Relaxed point defects in Zn3SiAl6P4Se8 (P2)

Each is one defect in a periodic cell, named by the atoms that it adds and removes. Nearby atoms may have rearranged, and its site needn't be the most stable one. Unless it was free, the lattice is the bulk crystal's, which may come from another functional.

One interstitial Si atom (Al24P16Se32Si5Zn12, charge +3, atomic moments summing to 0.6 μB), relaxed in r2SCAN:
89
Lattice="-0.0328 0 10.968 -10.8244 0 -5.4701 0 -16.6374 0" pbc="T T T"
Se -9.405 -15.304 -4.094
P -9.475 -4.244 -4.119
Se -9.581 -9.749 -3.977
Al -8.128 -11.177 -2.715
Al -8.127 -5.63 -2.741
Al -5.348 -2.94 -2.692
Si -7.963 -0.019 -2.746
Se -6.659 -9.759 -1.466
Se -4.137 -7.043 -1.451
Se -3.977 -1.386 -1.493
Se -9.563 -7.049 -1.444
P -6.781 -4.229 -1.38
Se -9.484 -1.344 -1.44
P -4.012 -12.565 -1.303
P -9.468 -12.543 -1.302
Se -6.86 -15.146 -1.207
Si -2.71 -13.855 0.023
Al -5.425 -11.187 0.017
Al 0.001 -11.188 0.031
Zn -8.136 -8.443 0.006
Zn -2.713 -8.43 0.008
Al -10.839 -5.605 -0.01
Al -5.413 -5.618 0.002
Al -2.727 -2.879 -0.022
Si -8.22 -13.724 0.13
Al -8.039 -2.877 0.054
Zn -5.31 -0.12 0.087
P -1.398 -12.574 1.348
P -9.483 -4.209 1.345
Se -9.303 -15.264 1.434
Se -3.899 -15.281 1.395
P -6.819 -12.531 1.397
Se -6.697 -7.059 1.433
Se -1.28 -7.042 1.446
P -4.073 -4.224 1.365
Se -9.597 -9.758 1.508
Se -4.179 -9.759 1.487
Se -6.849 -1.369 1.486
Se -1.492 -1.391 1.46
Al -0.079 -2.916 2.626
Zn -5.42 -13.856 2.75
Al -8.144 -5.633 2.709
Al -2.715 -5.602 2.732
Al -5.43 -2.883 2.74
Al -8.147 -11.171 2.81
Al -2.727 -11.189 2.76
Zn -0.12 -13.799 2.871
Se -6.686 -9.731 4.047
Se -1.271 -9.745 4.016
Se -9.578 -7.034 4.042
Se -4.15 -7.028 4.035
Se -9.44 -1.388 3.991
Se -4.022 -1.402 4.014
Se -6.978 -15.293 4.11
Se -1.61 -15.272 4.118
P -6.79 -4.26 4.073
P -1.359 -4.202 4.102
P -9.46 -12.601 4.219
P -4.058 -12.562 4.169
Zn -5.318 -16.512 5.385
Al -8.249 -2.967 5.351
Si -8.046 -13.813 5.481
Si -2.741 -13.807 5.509
Al -5.427 -11.165 5.499
Al -0.048 -11.165 5.51
Zn -8.155 -8.397 5.516
Zn -2.731 -8.408 5.492
Al -5.437 -5.606 5.481
Al -2.724 -2.836 5.468
Zn -0.13 -16.453 5.597
Se -6.764 -1.551 6.728
P -1.41 -12.569 6.843
P -4.068 -4.222 6.835
Se -3.879 -15.285 6.888
P -6.816 -12.561 6.859
Se -6.701 -7.034 6.945
Se -1.283 -7.032 6.923
Se -1.42 -1.397 6.911
Se -4.187 -9.745 6.98
Zn -5.339 -13.802 8.17
Al -2.73 -11.183 8.245
Al -2.73 -5.616 8.217
Al -0.032 -2.883 8.193
Zn -0.035 -13.855 8.262
Se -1.266 -9.761 9.512
Se -1.554 -15.273 9.613
P -1.39 -4.218 9.574
Al -0.06 -5.616 10.945
Zn -0.154 -0.162 10.876

Se in place of one Zn atom (Al24P16Se33Si4Zn11, charge +2), relaxed in r2SCAN:
88
Lattice="-0.0328 0 10.968 -10.8244 0 -5.4701 0 -16.6374 0" pbc="T T T"
Se -9.084 -15.355 -4.269
P -9.466 -4.208 -4.106
Se -9.568 -9.721 -4.005
Al -8.089 -11.174 -2.834
Zn -5.428 -13.867 -2.691
Al -8.119 -5.578 -2.735
Al -5.414 -2.857 -2.733
Se -6.69 -9.801 -1.46
Se -9.426 -1.374 -1.458
Se -3.993 -1.384 -1.46
Se -6.956 -15.291 -1.373
Se -9.567 -7.023 -1.447
Se -4.146 -7.038 -1.436
P -6.777 -4.203 -1.363
P -3.994 -12.586 -1.301
P -9.454 -12.521 -1.342
Si -8.133 -13.923 0.016
Si -2.706 -13.923 -0.004
Al -5.421 -11.231 0.005
Zn -8.133 -8.374 -0.011
Zn -2.707 -8.374 0.022
Al -10.838 -5.574 0.01
Al -5.418 -5.572 0.005
Al -8.131 -2.826 0.006
Al -2.706 -2.826 0.003
Zn -5.419 -0.051 0.002
P -6.846 -12.586 1.313
Se -9.355 -15.287 1.372
Se -3.883 -15.294 1.382
P -1.39 -12.52 1.355
Se -9.599 -9.782 1.437
Se -6.693 -7.037 1.446
P -9.479 -4.209 1.373
P -4.06 -4.201 1.373
Se -4.153 -9.799 1.468
Se -1.272 -7.023 1.457
Se -6.844 -1.384 1.468
Se -1.412 -1.373 1.465
Se -0.011 -13.983 2.744
Zn -5.409 -13.868 2.701
Al -8.139 -11.191 2.73
Al -8.131 -5.582 2.74
Al -2.72 -5.578 2.746
Al -5.424 -2.856 2.743
Al -0.008 -2.865 2.739
Al -2.754 -11.17 2.845
Al -10.847 -2.88 2.754
Se -6.899 -15.297 4.041
Se -6.698 -9.746 4.007
Se -1.273 -9.718 4.015
Se -9.589 -7.016 4.028
Se -4.162 -7.026 4.037
Se -9.417 -1.4 4.01
Se -4.003 -1.388 4.038
P -9.432 -12.583 4.135
P -6.785 -4.209 4.114
P -1.373 -4.208 4.115
P -4.078 -12.577 4.176
Se -1.749 -15.348 4.279
Si -8.029 -13.836 5.379
Al -10.755 -11.179 5.477
Al -5.438 -11.156 5.491
Al -0.119 -11.175 5.502
Zn -8.138 -8.345 5.463
Zn -2.736 -8.344 5.517
Al -5.436 -5.573 5.488
Al -8.145 -2.844 5.484
Al -2.728 -2.845 5.494
Zn -10.846 -0.08 5.464
Zn -0.022 -0.091 5.515
Zn -5.437 -0.031 5.486
Si -2.844 -13.83 5.599
P -6.796 -12.581 6.803
P -1.44 -12.581 6.844
Se -3.97 -15.299 6.932
Se -6.71 -7.024 6.939
Se -1.281 -7.016 6.949
P -4.086 -4.211 6.864
Se -6.867 -1.389 6.939
Se -4.176 -9.746 6.973
Se -1.458 -1.402 6.97
Zn -0.024 -13.868 8.223
Al -2.741 -5.584 8.237
Al -2.735 -11.191 8.25
Se -1.274 -9.785 9.544
Se -1.518 -15.284 9.605
P -1.392 -4.21 9.603
Al -0.033 -5.574 10.967

Se in place of one Al atom (Al23P16Se33Si4Zn12, charge +3), loosely relaxed in r2SCAN:
88
Lattice="-0.0328 0 10.968 -10.8244 0 -5.4701 0 -16.6374 0" pbc="T T T"
Se -9.298 -15.271 -4.093
P -9.503 -4.288 -4.132
Se -9.581 -9.774 -3.975
Al -8.133 -11.233 -2.693
Se -10.827 -2.94 -2.745
Al -8.106 -5.591 -2.634
Se -6.667 -9.778 -1.465
Se -4.159 -7.008 -1.477
Se -3.999 -1.363 -1.497
Se -9.549 -7.058 -1.433
P -6.771 -4.134 -1.359
P -9.473 -12.611 -1.292
P -4.064 -12.634 -1.318
Se -8.894 -0.76 -1.302
Se -7.214 -15.592 -1.192
Zn -2.772 -8.472 -0.052
Al -2.77 -2.839 -0.05
Zn -0.002 -16.568 0
Si -2.703 -13.883 0.003
Al -5.464 -11.248 0
Al -0.014 -11.198 0.012
Zn -8.112 -8.462 0.038
Al -10.734 -5.578 0.009
Al -5.434 -5.574 -0.017
Zn -10.789 -16.461 0.081
Si -8.282 -13.891 0.137
Al -7.978 -2.678 0.084
Zn -5.377 -0.122 0.093
P -6.817 -12.661 1.336
P -1.415 -12.583 1.326
P -9.437 -4.116 1.323
Se -3.869 -15.338 1.38
Se -1.297 -7.099 1.403
Se -6.697 -7.014 1.44
P -4.077 -4.207 1.363
Se -9.589 -9.783 1.492
Se -4.21 -9.794 1.455
Se -1.522 -1.311 1.46
Se -9.391 -15.229 1.595
Se -6.77 -1.355 1.644
Al -2.768 -5.68 2.634
Zn -0.017 -13.86 2.718
Al -2.741 -11.22 2.735
Al -8.134 -5.563 2.711
Al -10.83 -2.845 2.742
Zn -5.431 -13.919 2.79
Al -8.142 -11.242 2.755
Al -5.39 -2.897 2.828
Se -6.691 -9.767 4.002
Se -1.269 -9.777 3.999
Se -9.575 -7.012 4.016
Se -4.157 -7.026 4.044
P -1.388 -4.297 4.04
Se -3.98 -1.389 4.034
Se -6.975 -15.299 4.128
Se -1.512 -15.282 4.089
P -6.819 -4.225 4.148
Se -9.477 -1.38 4.08
P -9.475 -12.563 4.187
P -4.047 -12.597 4.153
Zn -5.43 -16.629 5.463
Si -8.161 -13.866 5.481
Si -2.701 -13.862 5.456
Al -5.453 -11.211 5.476
Al -0.041 -11.211 5.496
Zn -8.175 -8.459 5.481
Zn -2.725 -8.458 5.466
Al -5.434 -5.578 5.489
Al -8.143 -2.787 5.484
Al -2.7 -2.797 5.464
Se -3.841 -15.34 6.823
P -6.862 -12.59 6.825
P -1.452 -12.567 6.824
P -4.04 -4.207 6.82
Se -1.343 -1.395 6.845
Se -6.782 -6.975 6.923
Se -1.29 -6.967 6.861
Se -6.84 -1.389 6.923
Se -4.218 -9.753 6.95
Zn -5.227 -13.751 7.952
Al -2.776 -11.21 8.232
Al -2.731 -5.581 8.217
Al -5.418 -2.858 8.181
Zn -0.116 -13.798 8.31
Se -1.299 -9.775 9.478
Se -1.597 -15.304 9.584
P -1.391 -4.182 9.582
Al -0.119 -5.654 10.9

Se in place of one Al atom (Al23P16Se33Si4Zn12, charge +1), relaxed in r2SCAN:
88
Lattice="-0.0328 0 10.968 -10.8244 0 -5.4701 0 -16.6374 0" pbc="T T T"
Se -9.31 -15.283 -4.105
P -9.46 -4.3 -4.108
Se -9.584 -9.767 -3.989
Al -8.122 -11.219 -2.727
Al -8.093 -5.628 -2.659
Se -6.663 -9.766 -1.464
Se -4.055 -1.364 -1.516
Se -6.949 -15.27 -1.356
Se -9.556 -7.066 -1.423
Se -4.143 -7.029 -1.446
P -6.767 -4.199 -1.353
P -9.444 -12.584 -1.32
P -4.031 -12.579 -1.337
Se -9.172 -1.222 -1.318
Al -2.789 -2.808 -0.071
Zn -10.788 -16.582 0.028
Zn -5.42 -16.623 0.008
Zn -0.047 -16.58 -0.023
Si -8.132 -13.848 0.025
Si -2.707 -13.849 -0.013
Al -5.42 -11.219 0.005
Al -0.001 -11.215 0.002
Zn -8.112 -8.46 0.035
Zn -2.727 -8.46 -0.023
Al -10.775 -5.62 0.044
Al -5.42 -5.589 0.005
Al -0.067 -5.619 -0.031
Al -8.052 -2.804 0.083
P -6.809 -12.578 1.348
P -1.397 -12.583 1.331
Se -1.661 -1.224 1.325
Se -3.889 -15.271 1.369
Se -9.298 -15.248 1.428
Se -1.285 -7.067 1.437
P -9.467 -4.196 1.387
P -4.075 -4.201 1.366
Se -9.595 -9.77 1.491
Se -4.177 -9.767 1.475
Se -6.697 -7.027 1.459
Se -6.784 -1.365 1.532
Zn -0.008 -13.872 2.74
Al -2.718 -11.218 2.74
Al -2.75 -5.632 2.672
Se -0.013 -2.88 2.741
Zn -5.434 -13.872 2.767
Al -8.131 -11.212 2.761
Al -8.135 -5.591 2.753
Al -5.41 -2.861 2.787
Se -6.676 -9.759 4.026
Se -1.257 -9.765 4.002
Se -4.148 -7.018 4.049
Se -3.996 -1.389 4.049
Se -6.967 -15.288 4.116
Se -1.528 -15.284 4.115
Se -9.569 -7.023 4.067
P -1.387 -4.305 4.12
P -6.811 -4.213 4.138
Se -9.476 -1.387 4.066
P -9.456 -12.572 4.169
P -4.031 -12.586 4.154
Zn -5.435 -16.618 5.488
Si -8.149 -13.865 5.491
Si -2.721 -13.865 5.487
Al -5.437 -11.227 5.489
Al -0.016 -11.215 5.479
Zn -8.149 -8.454 5.509
Zn -2.724 -8.455 5.476
Al -5.436 -5.573 5.491
Al -8.159 -2.8 5.487
Al -2.716 -2.802 5.493
P -6.842 -12.585 6.825
P -1.418 -12.572 6.81
P -4.063 -4.213 6.845
Se -3.904 -15.289 6.862
Se -6.725 -7.015 6.936
Se -1.303 -7.024 6.918
Se -6.875 -1.389 6.929
Se -1.396 -1.388 6.909
Se -4.199 -9.762 6.955
Zn -5.438 -13.872 8.212
Zn -0.023 -13.836 8.222
Al -2.741 -11.213 8.22
Al -2.739 -5.592 8.229
Al -5.463 -2.86 8.196
Al -0.025 -2.857 8.224
Se -1.574 -15.246 9.55
Se -1.277 -9.769 9.487
P -1.407 -4.197 9.593

Se in place of one Al atom (Al23P16Se33Si4Zn12, charge +2, atomic moments summing to 0.6 μB), relaxed in r2SCAN:
88
Lattice="-0.0328 0 10.968 -10.8244 0 -5.4701 0 -16.6374 0" pbc="T T T"
Se -9.309 -15.283 -4.091
P -9.468 -4.288 -4.097
Se -9.583 -9.77 -3.993
Al -8.122 -11.223 -2.725
Al -8.087 -5.625 -2.639
Se -6.658 -9.777 -1.463
Se -4.037 -1.349 -1.523
Se -9.551 -7.068 -1.424
Se -4.142 -7.018 -1.448
P -6.762 -4.179 -1.355
Se -9.157 -1.148 -1.372
Se -6.988 -15.332 -1.332
P -9.448 -12.587 -1.313
P -4.052 -12.62 -1.336
Al -2.793 -2.781 -0.057
Zn -10.793 -16.555 0.021
Zn -0.043 -16.556 -0.008
Si -8.158 -13.86 0.038
Si -2.69 -13.861 -0.02
Al -5.422 -11.235 0.005
Zn -8.102 -8.463 0.035
Zn -2.735 -8.462 -0.026
Al -10.752 -5.612 0.041
Al -5.419 -5.581 0.006
Al -0.08 -5.618 -0.035
Zn -5.42 -0.024 0.014
Al -8.042 -2.772 0.069
P -6.794 -12.618 1.347
P -1.396 -12.585 1.325
Se -9.307 -15.258 1.447
Se -3.848 -15.336 1.354
Se -1.284 -7.069 1.433
P -9.461 -4.165 1.37
P -4.075 -4.183 1.366
Se -1.663 -1.17 1.394
Se -9.583 -9.775 1.494
Se -4.184 -9.775 1.47
Se -6.696 -7.019 1.459
Se -6.801 -1.351 1.547
Zn -0.012 -13.867 2.742
Al -2.725 -11.224 2.735
Al -8.134 -5.575 2.74
Al -2.752 -5.632 2.651
Se -0.012 -2.916 2.737
Zn -5.429 -13.913 2.786
Al -8.124 -11.23 2.758
Al -5.422 -2.86 2.793
Al -10.845 -2.845 2.756
Se -6.675 -9.772 4.022
Se -1.26 -9.776 4.002
Se -4.007 -1.384 4.044
Se -6.977 -15.298 4.122
Se -1.534 -15.281 4.108
P -4.037 -12.599 4.15
Se -9.572 -7.003 4.061
Se -4.131 -7.002 4.054
P -1.375 -4.288 4.101
P -6.818 -4.208 4.144
Se -9.488 -1.378 4.088
P -9.454 -12.577 4.168
Zn -5.436 -16.617 5.489
Si -8.157 -13.867 5.497
Si -2.721 -13.866 5.486
Al -5.439 -11.232 5.492
Al -0.019 -11.215 5.488
Zn -8.157 -8.46 5.491
Zn -2.719 -8.461 5.478
Al -5.434 -5.566 5.491
Al -8.152 -2.785 5.492
Al -2.718 -2.784 5.487
P -6.842 -12.6 6.831
P -1.423 -12.576 6.815
P -4.05 -4.208 6.838
Se -3.896 -15.303 6.858
Se -6.746 -7.001 6.923
Se -1.298 -6.998 6.904
Se -6.863 -1.386 6.935
Se -1.38 -1.381 6.892
Se -4.203 -9.763 6.955
Zn -5.449 -13.918 8.191
Zn -0.027 -13.834 8.228
Al -2.759 -11.229 8.222
Al -2.733 -5.579 8.238
Al -5.445 -2.857 8.19
Se -1.571 -15.259 9.54
Se -1.293 -9.781 9.482
P -1.406 -4.169 9.607
Al -0.033 -11.214 10.963

Se in place of one Si atom (Al24P16Se33Si3Zn12, charge +2), relaxed in r2SCAN:
88
Lattice="-0.0328 0 10.968 -10.8244 0 -5.4701 0 -16.6374 0" pbc="T T T"
P -9.477 -4.202 -4.096
Se -9.286 -15.423 -3.972
Se -9.576 -9.737 -4.008
Zn -5.387 -13.932 -2.694
Al -8.182 -11.165 -2.686
Al -8.129 -5.569 -2.723
Se -6.666 -9.769 -1.463
Se -3.993 -1.383 -1.467
Se -9.46 -1.343 -1.463
Se -6.945 -15.287 -1.354
Se -9.572 -7.018 -1.436
Se -4.156 -7.023 -1.443
P -6.784 -4.18 -1.356
P -9.46 -12.596 -1.324
P -4.01 -12.584 -1.333
Si -8.131 -13.857 0.008
Si -2.694 -13.87 -0.005
Al -5.405 -11.215 0.005
Al -0.048 -11.162 0.044
Zn -8.132 -8.377 0.002
Zn -2.721 -8.377 0.014
Al -10.838 -5.568 0.02
Al -5.429 -5.567 0.005
Al -0.004 -5.573 0
Al -8.135 -2.789 0.01
Al -2.725 -2.841 -0.011
Zn -0.024 -0.074 0.019
Zn -5.39 -0.004 -0.007
P -6.806 -12.588 1.334
P -1.379 -12.609 1.342
Se -9.312 -15.287 1.373
Se -3.866 -15.296 1.371
P -9.484 -4.179 1.377
P -4.066 -4.212 1.374
Se -9.601 -9.762 1.473
Se -4.161 -9.773 1.472
Se -6.697 -7.022 1.452
Se -1.274 -7.023 1.452
Se -1.461 -1.4 1.477
Se -6.81 -1.349 1.481
Zn -5.391 -13.881 2.702
Al -8.081 -11.155 2.697
Al -2.713 -11.22 2.741
Al -8.138 -5.572 2.738
Al -2.725 -5.591 2.748
Al -0.028 -2.865 2.741
Zn -0.033 -13.919 2.779
Al -5.42 -2.868 2.752
Se -6.952 -15.392 4.008
Se -1.275 -9.768 4.014
Se -6.686 -9.732 4.022
Se -9.584 -7.01 4.036
Se -4.171 -7.028 4.039
Se -9.442 -1.395 4.048
Se -3.986 -1.399 4.009
Se -1.575 -15.299 4.121
P -4.044 -12.598 4.147
P -9.542 -12.49 4.067
P -6.794 -4.208 4.115
P -1.379 -4.213 4.118
Al -5.39 -11.159 5.437
Si -2.74 -13.868 5.496
Se -8.146 -13.807 5.488
Al -0.03 -11.214 5.476
Zn -8.149 -8.358 5.492
Zn -2.72 -8.379 5.476
Al -5.438 -5.574 5.49
Al -8.15 -2.846 5.491
Al -2.721 -2.841 5.502
Zn -5.409 -0.073 5.481
Zn -0.05 -0.003 5.501
P -1.423 -12.581 6.817
Se -3.938 -15.299 6.852
P -6.75 -12.499 6.906
Se -1.287 -7.022 6.939
P -4.082 -4.213 6.862
Se -6.854 -1.398 6.937
Se -4.192 -9.751 6.961
Se -6.716 -7.011 6.95
Se -1.45 -1.385 6.955
Zn -0.046 -13.93 8.179
Al -2.737 -11.204 8.225
Al -2.739 -5.59 8.232
Al -5.438 -2.859 8.231
Al -0.036 -2.858 8.229
Se -1.284 -9.753 9.495
Se -1.522 -15.295 9.61
P -1.393 -4.211 9.597

P in place of one Zn atom (Al24P17Se32Si4Zn11, charge +3), loosely relaxed in r2SCAN:
88
Lattice="-0.0328 0 10.968 -10.8244 0 -5.4701 0 -16.6374 0" pbc="T T T"
P -9.462 -4.221 -4.115
Se -9.436 -15.198 -3.961
Se -9.556 -9.704 -4.008
Al -8.089 -11.152 -2.826
P -10.824 -13.805 -2.74
Al -8.118 -5.589 -2.736
Al -10.831 -2.908 -2.728
Al -5.423 -2.852 -2.733
Se -4.15 -7.035 -1.453
Se -9.371 -1.422 -1.505
Se -3.988 -1.386 -1.468
Se -6.926 -15.323 -1.403
P -9.503 -12.569 -1.41
Se -6.702 -9.812 -1.434
Se -9.573 -7.02 -1.435
P -6.769 -4.217 -1.367
P -3.973 -12.617 -1.293
Si -8.121 -13.958 -0.021
Si -2.718 -13.959 0.031
Al -5.42 -11.256 0.003
Zn -8.132 -8.345 0.008
Zn -2.705 -8.346 -0.001
Al -5.419 -5.587 0.005
Al -8.113 -2.854 0.009
Al -2.727 -2.852 0
Zn -10.72 -0.162 0.018
Zn -0.118 -0.157 -0.003
Zn -5.419 -0.084 0.006
P -6.865 -12.617 1.302
Se -9.323 -15.306 1.364
Se -3.91 -15.324 1.416
P -1.344 -12.569 1.421
Se -9.594 -9.789 1.436
Se -4.145 -9.806 1.438
Se -1.268 -7.018 1.444
P -9.482 -4.194 1.389
P -4.07 -4.217 1.376
Se -6.691 -7.033 1.465
Se -6.853 -1.387 1.476
Se -1.467 -1.425 1.515
Zn -10.847 -13.906 2.749
Zn -5.491 -13.921 2.733
Al -8.148 -11.212 2.73
Al -2.723 -5.589 2.748
Al -5.417 -2.853 2.743
Al -2.757 -11.146 2.833
Al -8.132 -5.573 2.752
Al -10.848 -2.844 2.757
Se -1.387 -15.179 3.976
Se -6.7 -9.772 4.001
Se -1.285 -9.707 4.019
Se -9.589 -7.026 4.016
Se -4.179 -7.029 4.036
Se -3.994 -1.361 4.022
P -4.092 -12.583 4.125
P -6.787 -4.191 4.119
P -1.379 -4.222 4.126
Se -9.437 -1.353 4.06
Se -7.047 -15.293 4.209
P -9.469 -12.586 4.16
Si -8.114 -13.763 5.505
Si -2.762 -13.771 5.477
Al -10.768 -11.158 5.498
Al -5.434 -11.165 5.488
Al -0.102 -11.155 5.487
Zn -8.121 -8.321 5.455
Zn -2.753 -8.321 5.523
Al -10.854 -5.573 5.476
Al -5.437 -5.564 5.49
Al -0.016 -5.574 5.501
Al -8.144 -2.834 5.496
Al -2.73 -2.835 5.481
Zn -5.436 -0.06 5.486
Se -3.826 -15.304 6.776
P -1.406 -12.588 6.815
P -6.776 -12.582 6.852
Se -6.695 -7.028 6.944
P -4.086 -4.192 6.859
Se -1.436 -1.357 6.92
Se -4.176 -9.768 6.977
Se -1.285 -7.025 6.962
Se -6.879 -1.36 6.953
Zn -5.378 -13.923 8.245
Al -2.727 -11.212 8.244
Al -2.743 -5.574 8.229
Se -1.278 -9.798 9.544
Se -1.543 -15.3 9.612
P -1.392 -4.195 9.59

P in place of one Al atom (Al23P17Se32Si4Zn12, charge +1, atomic moments summing to 0.6 μB), relaxed in r2SCAN:
88
Lattice="-0.0328 0 10.968 -10.8244 0 -5.4701 0 -16.6374 0" pbc="T T T"
Se -9.296 -15.283 -4.086
Se -9.583 -9.775 -3.995
P -9.529 -4.195 -4.035
Al -8.119 -11.217 -2.725
Al -8.12 -5.59 -2.671
Se -6.659 -9.766 -1.462
Se -4.132 -7.025 -1.45
Se -4.017 -1.375 -1.472
Se -6.958 -15.293 -1.37
Se -9.546 -7.055 -1.424
P -6.748 -4.201 -1.365
Se -9.359 -1.401 -1.422
P -9.446 -12.582 -1.319
P -4.026 -12.587 -1.334
Zn -10.837 -16.593 0.012
Zn -5.42 -16.619 0.006
Zn -0.002 -16.592 -0.001
Si -8.126 -13.858 0.007
Si -2.713 -13.857 0.005
Al -5.421 -11.226 0.006
Zn -8.116 -8.463 0.036
Zn -2.724 -8.462 -0.024
Al -10.779 -5.581 0.004
Al -5.419 -5.597 0.006
Al -0.061 -5.582 0.007
Al -8.071 -2.841 0.048
Al -2.769 -2.843 -0.037
P -6.816 -12.586 1.347
P -1.395 -12.581 1.332
Se -9.305 -15.279 1.387
Se -3.88 -15.293 1.382
Se -1.293 -7.055 1.437
P -9.471 -4.198 1.388
P -4.092 -4.201 1.378
Se -1.476 -1.406 1.434
Se -9.601 -9.767 1.497
Se -4.181 -9.766 1.473
Se -6.708 -7.024 1.462
Se -6.824 -1.376 1.485
Zn -0.008 -13.869 2.741
Al -2.722 -11.217 2.739
Al -2.722 -5.592 2.683
P -0.009 -2.876 2.741
Zn -5.422 -13.875 2.751
Al -8.136 -11.216 2.757
Al -8.144 -5.587 2.764
Al -5.443 -2.85 2.78
Se -6.68 -9.759 4.023
Se -1.259 -9.773 4.006
P -1.315 -4.197 4.045
Se -4.014 -1.374 4.025
Se -6.963 -15.279 4.114
Se -1.543 -15.283 4.097
Se -9.578 -6.998 4.098
Se -4.124 -6.986 4.053
Se -9.46 -1.382 4.06
P -9.459 -12.585 4.162
P -4.036 -12.583 4.155
P -6.829 -4.198 4.15
Zn -5.436 -16.612 5.489
Si -8.147 -13.864 5.494
Si -2.724 -13.864 5.485
Al -5.437 -11.218 5.49
Al -0.017 -11.218 5.488
Zn -8.151 -8.449 5.506
Zn -2.723 -8.45 5.475
Al -5.436 -5.556 5.49
Al -8.167 -2.785 5.519
Al -2.707 -2.786 5.46
P -6.839 -12.583 6.825
P -1.416 -12.585 6.818
P -4.045 -4.198 6.83
Se -3.909 -15.28 6.865
Se -6.749 -6.984 6.929
Se -1.292 -6.998 6.882
Se -1.413 -1.384 6.918
Se -4.194 -9.76 6.957
Se -6.858 -1.375 6.953
Zn -5.451 -13.876 8.227
Zn -0.024 -13.873 8.224
Al -2.738 -11.216 8.225
Al -2.729 -5.588 8.215
Al -5.43 -2.849 8.202
Al -0.024 -2.848 8.225
Se -1.273 -9.766 9.482
Se -1.567 -15.278 9.593
P -1.401 -4.198 9.59
Al -0.034 -11.218 10.96

Zn in place of one Se atom (Al24P16Se31Si4Zn13, charge +2), relaxed in r2SCAN:
88
Lattice="-0.0328 0 10.968 -10.8244 0 -5.4701 0 -16.6374 0" pbc="T T T"
P -9.499 -4.2 -4.124
Se -9.569 -9.75 -4.001
Zn -8.132 -15.722 -3.578
Al -8.095 -11.177 -2.754
Al -8.149 -5.597 -2.758
Al -5.444 -2.835 -2.732
Se -6.667 -9.746 -1.456
Se -4.158 -7.021 -1.453
Se -4.006 -1.38 -1.488
Se -9.458 -1.326 -1.516
Se -6.916 -15.225 -1.412
Se -9.563 -7.036 -1.431
P -6.814 -4.191 -1.4
P -9.434 -12.559 -1.34
P -3.99 -12.537 -1.294
Si -2.729 -13.862 0.025
Si -8.167 -13.828 0.018
Al -5.433 -11.188 0.019
Zn -8.146 -8.441 0.034
Zn -2.708 -8.417 -0.016
Al -5.46 -5.586 -0.021
Al -2.774 -2.881 -0.018
Al -8.147 -2.804 -0.033
Zn -5.395 -0.073 0.01
P -6.822 -12.592 1.339
P -1.398 -12.583 1.337
P -9.501 -4.186 1.335
Se -9.311 -15.28 1.361
Se -3.924 -15.287 1.363
Se -6.717 -7.024 1.443
Se -1.295 -7.017 1.433
P -4.112 -4.227 1.362
Se -6.874 -1.367 1.438
Se -9.583 -9.812 1.533
Se -4.174 -9.746 1.479
Se -1.531 -1.409 1.487
Zn -5.413 -13.859 2.745
Al -8.16 -5.575 2.716
Al -2.743 -5.592 2.731
Al -5.462 -2.857 2.722
Al -0.042 -2.87 2.718
Zn -10.802 -13.854 2.77
Al -8.136 -11.277 2.825
Al -2.72 -11.181 2.752
Zn -0.292 -13.677 3.03
Se -6.69 -9.758 4.008
Se -1.259 -9.746 4.022
Se -9.592 -7.01 4.02
Se -4.182 -7.016 4.04
Se -9.449 -1.359 3.985
Se -4.014 -1.406 3.985
Se -6.921 -15.288 4.082
Se -1.622 -15.312 4.143
P -6.829 -4.189 4.101
P -1.39 -4.209 4.099
P -4.03 -12.567 4.158
P -9.42 -12.693 4.279
Zn -5.343 -16.576 5.389
Zn -0.039 -16.627 5.489
Si -2.75 -13.838 5.527
Al -10.816 -11.232 5.515
Al -5.407 -11.165 5.478
Al -0.026 -11.185 5.503
Zn -8.155 -8.399 5.465
Zn -2.735 -8.389 5.485
Al -5.47 -5.567 5.472
Al -0.033 -5.585 5.462
Al -8.209 -2.838 5.452
Al -2.749 -2.836 5.464
Si -8.033 -13.964 5.618
P -1.398 -12.58 6.836
P -6.771 -12.529 6.833
P -4.13 -4.176 6.841
Se -3.914 -15.276 6.892
Se -6.73 -7.018 6.921
Se -1.313 -7.002 6.929
Se -1.459 -1.384 6.913
Se -6.876 -1.298 6.85
Se -4.168 -9.744 6.97
Zn -5.355 -13.766 8.218
Al -2.703 -11.18 8.241
Al -2.775 -5.573 8.209
Al -0.058 -2.871 8.17
Se -1.237 -9.772 9.522
Se -1.549 -15.241 9.593
P -1.41 -4.2 9.574
Zn -0.399 -0.374 10.691
Al -0.06 -5.586 10.939
